Crystal record: Ra2SrPtO6 (Fm-3m)

The starting structure is a guess, made by putting other elements into another crystal's structure, with its cell estimated from like compounds, by learned potentials and a fit to DFT's volumes.

Our DFT code relaxed the cell in r2SCAN, with our DFT code's soft PAW datasets, plane waves to 540 eV, Gaussian smearing of 0.1 eV. A copy was also relaxed with PBEsol (our DFT code) and the machine-learned potential PET-MAD-S 1.6.

Computing times, on virtual CPUs of a shared AMD EPYC server
Method | k-points | One run
r2SCAN (our DFT code) | 7×7×7 | 37 s on 1 CPU
r2SCAN (VASP) | 7×7×7 | not given
PBEsol (our DFT code) | 7×7×7 | 26 s on 1 CPU
r2SCAN (our DFT code, second run) | 7×7×7 | 28 s on 1 CPU
mBEEF (VASP) | 7×7×7 | not given
HSE06 (our DFT code) | 7×7×7 | 50 s on 12 CPUs
HSE03 (our DFT code) | 7×7×7 | 2.4 min on 12 CPUs
PET-MAD-S 1.6 | n/a | under 1 s on 1 CPU
One run is the wall time to compute the 10-atom cell from scratch, at fixed geometry with those k-points, plus any analysis of its bands, orbitals and charges, which differs between methods.

The density of states is a broadened average over interpolated bands, and can be 20% or more from the value at the Fermi level itself.

data_Ra2SrPtO6
_symmetry_space_group_name_H-M 'Fm-3m'
_symmetry_Int_Tables_number 225
_cell_length_a 8.653
_cell_length_b 8.653
_cell_length_c 8.653
_cell_angle_alpha 90
_cell_angle_beta 90
_cell_angle_gamma 90
loop_
_atom_site_label
_atom_site_fract_x
_atom_site_fract_y
_atom_site_fract_z
O1 0 0 0.2749
Sr1 0 0 0
Pt1 0 0 0.5
Ra1 0.25 0.25 0.25

Formation energy (eV/atom): r2SCAN gives −2.041, PBEsol gives −1.936
Volume per atom (Å³): r2SCAN gives 16.20, PBEsol gives 15.82, PET-MAD-S 1.6 gives 16.30
Bulk modulus (GPa): PBEsol gives 111, PET-MAD-S 1.6 gives 103
Density of states at E_F (states/eV per atom): r2SCAN gives 1.04, PBEsol gives 1.00
Shear modulus (GPa): PBEsol gives 45, PET-MAD-S 1.6 gives 47
Debye temperature from elasticity (K): PBEsol gives 301, PET-MAD-S 1.6 gives 310
Highest phonon at Γ (cm⁻¹): PBEsol gives 717, PET-MAD-S 1.6 gives 717

It has no band gap in r2SCAN, and the states at the Fermi level are mainly O p and Pt d. It has none in HSE06 or HSE03 either.

At 0 K, PBEsol finds a vibration that is very soft or unstable.